Relaxed structures: Bi(0001) on KCl(001) (rock salt structure)

The metal film is strained to fit the substrate, and the learned potential PET-MAD placed it. DFT then relaxed the substrate's upper half and the film's two nearest planes, with the rest of the film rigid.

The substrate's slab alone (21 Cl and 21 K atoms), relaxed in r2SCAN+rVV10:
42
Lattice="4.4089 0 0 0 30.8624 0 0 0 31.0243" pbc="T T F"
Cl 0 0 5.5
K 2.206 2.204 5.518
Cl 0 4.409 5.5
K 2.206 6.613 5.518
Cl 0 8.818 5.5
K 2.206 11.022 5.518
Cl 0 13.227 5.5
K 2.206 15.431 5.518
Cl 0 17.636 5.5
K 2.206 19.84 5.518
Cl 0 22.045 5.5
K 2.206 24.249 5.518
Cl 0 26.454 5.5
K 2.206 28.658 5.518
K 0 0 8.635
Cl 2.205 2.204 8.635
K 0 4.409 8.635
Cl 2.205 6.613 8.635
K 0 8.818 8.635
Cl 2.205 11.022 8.635
K 0 13.227 8.635
Cl 2.205 15.431 8.635
K 0 17.636 8.635
Cl 2.205 19.84 8.635
K 0 22.045 8.635
Cl 2.205 24.249 8.635
K 0 26.453 8.635
Cl 2.205 28.658 8.635
K 2.204 2.204 11.749
K 2.204 6.613 11.749
K 2.204 11.022 11.749
K 2.204 15.431 11.749
K 2.204 19.84 11.749
K 2.204 24.249 11.749
K 2.204 28.658 11.749
Cl 0 0 11.773
Cl 0 4.409 11.773
Cl 0 8.818 11.773
Cl 0 13.227 11.773
Cl 0 17.636 11.773
Cl 0 22.045 11.773
Cl 0 26.454 11.773

The strained film alone (48 Bi atoms), relaxed in r2SCAN+rVV10:
48
Lattice="4.4089 0 0 0 30.8624 0 0 0 31.0243" pbc="T T F"
Bi 2.19 0.648 13.86
Bi 4.394 4.506 13.86
Bi 2.19 8.363 13.86
Bi 4.394 12.221 13.86
Bi 2.19 16.079 13.86
Bi 4.394 19.937 13.86
Bi 2.19 23.795 13.86
Bi 4.394 27.653 13.86
Bi 4.394 1.943 15.512
Bi 2.189 5.801 15.512
Bi 4.394 9.658 15.512
Bi 2.189 13.516 15.512
Bi 4.394 17.374 15.512
Bi 2.189 21.232 15.512
Bi 4.394 25.09 15.512
Bi 2.189 28.947 15.512
Bi 2.192 3.266 18.08
Bi 4.397 7.124 18.08
Bi 2.192 10.982 18.08
Bi 4.397 14.84 18.08
Bi 2.192 18.698 18.08
Bi 4.397 22.555 18.08
Bi 2.192 26.413 18.08
Bi 4.397 30.271 18.08
Bi 2.192 0.694 19.693
Bi 4.397 4.552 19.693
Bi 2.192 8.41 19.693
Bi 4.397 12.268 19.693
Bi 2.192 16.126 19.693
Bi 4.397 19.983 19.693
Bi 2.192 23.841 19.693
Bi 4.397 27.699 19.693
Bi 4.397 1.98 22.091
Bi 2.192 5.838 22.091
Bi 4.397 9.696 22.091
Bi 2.192 13.554 22.091
Bi 4.397 17.412 22.091
Bi 2.192 21.269 22.091
Bi 4.397 25.127 22.091
Bi 2.192 28.985 22.091
Bi 2.192 3.266 23.704
Bi 4.397 7.124 23.704
Bi 2.192 10.982 23.704
Bi 4.397 14.84 23.704
Bi 2.192 18.698 23.704
Bi 4.397 22.555 23.704
Bi 2.192 26.413 23.704
Bi 4.397 30.271 23.704
